Relaxed structures: P63mc Ru7B3(10-10) on Fm-3m ScS(100)

3 cells of Ru7B3(10-10) on 8 of ScS(100), with [1-210] along [011]; the film is strained by +4.4% and −1.2% in the plane and −1.2% along its normal. The learned potential PET-MAD placed the film on the substrate, for up to three pairs of terminations. DFT then relaxed up to 6 Å on each side of the interface, with the rest of the substrate held and the rest of the film rigid, and the same atoms of each slab alone.

The strained slab of P63mc Ru7B3(10-10) alone (36 B and 84 Ru atoms), relaxed in r2SCAN+rVV10:
120
Lattice="7.3609 0 0 0 14.7218 0 0 0 25.6" pbc="T T F"
Ru 6.053 1.103 6.861
Ru 6.054 6.01 6.861
Ru 6.054 10.918 6.861
Ru 6.057 3.61 7.578
Ru 6.057 8.517 7.579
Ru 6.056 13.425 7.579
Ru 0.953 2.325 7.94
Ru 3.798 2.33 7.943
Ru 0.953 7.233 7.94
Ru 3.798 7.237 7.943
Ru 0.952 12.139 7.94
Ru 3.797 12.145 7.943
B 0.289 0.302 8.048
B 4.461 0.301 8.047
B 0.289 5.21 8.049
B 4.461 5.209 8.047
B 0.29 10.114 8.046
B 4.462 10.117 8.049
Ru 2.377 0.026 8.639
Ru 2.377 4.934 8.64
Ru 2.377 9.84 8.639
Ru 6.056 1.553 9.318
Ru 6.056 6.46 9.318
Ru 6.056 11.368 9.318
B 2.372 2.89 9.416
B 2.373 7.796 9.417
B 2.371 12.704 9.417
Ru 0.06 4.025 9.858
Ru 4.694 4.027 9.86
Ru 0.06 8.932 9.859
Ru 4.694 8.934 9.86
Ru 0.06 13.839 9.858
Ru 4.694 13.841 9.86
Ru 1.005 1.563 10.514
Ru 3.746 1.567 10.514
Ru 1.005 6.47 10.514
Ru 3.746 6.474 10.514
Ru 1.005 11.377 10.514
Ru 3.746 11.382 10.514
B 6.064 0.403 11.024
B 6.064 5.31 11.024
B 6.063 10.218 11.025
Ru 2.378 4.084 11.209
Ru 2.378 8.991 11.209
Ru 2.377 13.898 11.209
Ru 6.053 2.488 11.862
Ru 6.053 7.396 11.862
Ru 6.053 12.303 11.862
B 0.828 2.918 12.191
B 3.923 2.926 12.194
B 0.828 7.826 12.191
B 3.923 7.833 12.194
B 0.828 12.733 12.191
B 3.923 12.74 12.194
Ru 0.048 4.828 12.604
Ru 4.704 4.85 12.6
Ru 0.048 9.735 12.604
Ru 4.704 9.757 12.6
Ru 0.048 14.642 12.604
Ru 4.704 14.665 12.6
Ru 2.377 1.546 12.833
Ru 2.377 6.453 12.833
Ru 2.377 11.36 12.833
Ru 2.381 3.997 13.93
Ru 2.381 8.904 13.93
Ru 2.381 13.811 13.93
Ru 0.057 2.396 14.166
Ru 4.698 2.396 14.162
Ru 0.057 7.303 14.166
Ru 4.698 7.303 14.162
Ru 0.057 12.21 14.166
Ru 4.698 12.21 14.162
B 0.796 0.427 14.574
B 3.961 0.428 14.576
B 0.796 5.335 14.574
B 3.961 5.335 14.576
B 0.796 10.242 14.574
B 3.961 10.242 14.576
Ru 6.059 4.848 14.933
Ru 6.059 9.755 14.933
Ru 6.059 14.662 14.933
Ru 2.378 1.585 15.474
Ru 2.378 6.492 15.474
Ru 2.378 11.4 15.474
B 6.057 2.845 15.801
B 6.057 7.752 15.801
B 6.057 12.659 15.801
Ru 0.989 3.974 16.253
Ru 3.768 3.972 16.251
Ru 0.989 8.881 16.253
Ru 3.768 8.879 16.251
Ru 0.989 13.788 16.253
Ru 3.768 13.786 16.251
Ru 0.069 1.487 16.855
Ru 4.684 1.486 16.857
Ru 0.069 6.394 16.855
Ru 4.684 6.393 16.857
Ru 0.069 11.302 16.855
Ru 4.684 11.301 16.857
B 2.377 0.456 17.284
B 2.377 5.363 17.284
B 2.377 10.271 17.284
Ru 6.056 3.943 17.584
Ru 6.056 8.851 17.584
Ru 6.056 13.758 17.584
Ru 2.378 2.475 18.115
Ru 2.378 7.383 18.115
Ru 2.378 12.29 18.115
B 0.348 2.909 18.386
B 4.41 2.907 18.389
B 0.348 7.817 18.386
B 4.41 7.814 18.389
B 0.348 12.724 18.386
B 4.41 12.721 18.389
Ru 1.052 4.81 18.739
Ru 3.701 4.807 18.738
Ru 1.052 9.717 18.739
Ru 3.701 9.714 18.738
Ru 1.052 14.625 18.739
Ru 3.701 14.622 18.738
